Relaxed structures: I4/mcm Co2B(101) on P4/nmm PaAs2(001)

3 cells of Co2B(101) on 3 of PaAs2(001), with [1-1-1] along [100]; the film is strained by +3.9% and −3.5% in the plane and −0.2% along its normal. The learned potential PET-MAD placed the film on the substrate, for up to three pairs of terminations. DFT then relaxed up to 6 Å on each side of the interface, with the rest of the substrate held and the rest of the film rigid, and the same atoms of each slab alone.

The interface (24 As, 21 B, 42 Co and 12 Pa atoms), relaxed in r2SCAN+rVV10:
99
Lattice="3.9977 0 0 0 11.9931 0 0 0 40.32" pbc="T T F"
As 1.992 0.003 7.233
As 1.992 4 7.233
As 1.992 7.998 7.233
Pa 3.994 2.005 7.985
Pa 3.994 6.003 7.985
Pa 3.994 10 7.985
As 1.99 1.989 10.223
As 0.004 3.993 10.222
As 1.99 5.986 10.223
As 0.004 7.99 10.222
As 1.99 9.984 10.223
As 0.004 11.988 10.222
Pa 1.999 0 12.494
Pa 1.999 3.998 12.494
Pa 1.999 7.995 12.494
As 0 1.999 13.167
As 0 5.997 13.167
As 0 9.994 13.167
As 1.999 0 15.426
As 1.999 3.998 15.426
As 1.999 7.995 15.426
Pa 0 1.999 16.099
Pa 0 5.997 16.099
Pa 0 9.994 16.099
As 2.003 5.984 18.332
As 3.908 7.998 18.345
As 0.077 0.028 18.423
As 1.994 2.008 18.406
As 3.988 3.976 18.356
As 1.987 10.029 18.366
Pa 1.972 4.061 20.619
Pa 1.879 7.982 20.597
Pa 2.117 0.021 20.726
As 3.91 6.007 21.286
As 3.951 9.929 21.323
As 0.072 2.126 21.722
Co 1.144 0.272 22.885
Co 3.935 4.267 22.877
Co 2.693 8.299 22.919
Co 2.069 2.576 23.246
B 3.127 0.678 23.316
B 1.931 4.658 23.326
B 0.68 8.714 23.278
Co 0.791 6.611 23.401
Co 3.375 10.639 23.472
Co 0.08 2.073 24.548
Co 2.822 6.042 24.525
Co 1.456 10.057 24.55
B 2.963 3.889 24.704
B 1.706 7.915 24.709
B 0.255 11.924 24.767
Co 2.244 0.408 25.099
Co 0.972 4.414 25.081
Co 3.697 8.406 25.113
Co 2.144 2.545 26.119
Co 0.853 6.525 26.111
Co 3.487 10.54 26.124
B 0.131 3.027 26.407
B 2.836 7.011 26.415
B 1.475 11.004 26.449
Co 3.017 4.889 26.639
Co 1.7 8.875 26.645
Co 0.334 0.904 26.65
Co 2.407 0.307 27.746
Co 1.075 4.304 27.746
Co 3.74 8.302 27.746
B 1.275 2.166 28.007
B 3.94 6.164 28.007
B 2.607 10.162 28.007
Co 3.242 2.679 28.269
Co 1.909 6.677 28.269
Co 0.577 10.674 28.269
Co 0.446 0.8 29.349
Co 3.111 4.797 29.349
Co 1.779 8.795 29.349
B 2.413 1.312 29.61
B 1.081 5.31 29.61
B 3.746 9.308 29.61
Co 1.281 3.172 29.872
Co 3.946 7.169 29.872
Co 2.613 11.167 29.872
Co 3.352 2.596 30.952
Co 2.019 6.594 30.952
Co 0.687 10.592 30.952
B 3.552 0.458 31.213
B 2.219 4.456 31.213
B 0.887 8.454 31.213
Co 1.521 0.971 31.475
Co 0.189 4.969 31.475
Co 2.854 8.966 31.475
Co 1.391 3.089 32.555
Co 0.058 7.087 32.555
Co 2.723 11.085 32.555
B 3.358 3.602 32.816
B 2.025 7.6 32.816
B 0.693 11.598 32.816
Co 3.558 1.464 33.078
Co 2.225 5.462 33.078
Co 0.893 9.459 33.078

The strained slab of I4/mcm Co2B(101) alone (21 B and 42 Co atoms), relaxed in r2SCAN+rVV10:
63
Lattice="3.9977 0 0 0 11.9931 0 0 0 24" pbc="T T F"
Co 1.251 0.298 6.969
Co 3.943 4.284 6.966
Co 2.587 8.297 6.989
B 3.263 0.725 7.251
B 1.947 4.694 7.28
B 0.592 8.725 7.287
Co 2.095 2.599 7.384
Co 0.757 6.613 7.382
Co 3.432 10.611 7.405
Co 0.129 2.087 8.506
Co 2.788 6.087 8.498
Co 1.48 10.089 8.511
B 2.978 3.939 8.735
B 0.311 11.938 8.736
B 1.643 7.938 8.752
Co 2.313 0.439 9.08
Co 0.978 4.447 9.094
Co 3.647 8.454 9.104
Co 2.167 2.566 10.115
Co 0.832 6.564 10.116
Co 3.506 10.566 10.116
B 0.154 3.05 10.407
B 2.818 7.05 10.404
B 1.491 11.045 10.417
Co 0.358 0.929 10.634
Co 3.019 4.926 10.635
Co 1.688 8.926 10.642
Co 2.415 0.34 11.739
Co 1.083 4.338 11.739
Co 3.748 8.336 11.739
B 1.283 2.2 12
B 3.948 6.198 12
B 2.615 10.195 12
Co 3.25 2.713 12.261
Co 1.917 6.71 12.261
Co 0.585 10.708 12.261
Co 0.454 0.833 13.342
Co 3.119 4.831 13.342
Co 1.787 8.829 13.342
B 2.421 1.346 13.603
B 1.089 5.344 13.603
B 3.754 9.341 13.603
Co 1.289 3.206 13.864
Co 3.954 7.203 13.864
Co 2.621 11.201 13.864
Co 3.36 2.63 14.945
Co 2.027 6.628 14.945
Co 0.695 10.626 14.945
B 3.56 0.492 15.206
B 2.227 4.49 15.206
B 0.895 8.487 15.206
Co 1.529 1.005 15.467
Co 0.197 5.003 15.467
Co 2.862 9 15.467
Co 1.399 3.123 16.548
Co 0.066 7.121 16.548
Co 2.731 11.118 16.548
B 3.366 3.636 16.809
B 2.033 7.633 16.809
B 0.701 11.631 16.809
Co 3.566 1.498 17.07
Co 2.233 5.495 17.07
Co 0.901 9.493 17.07
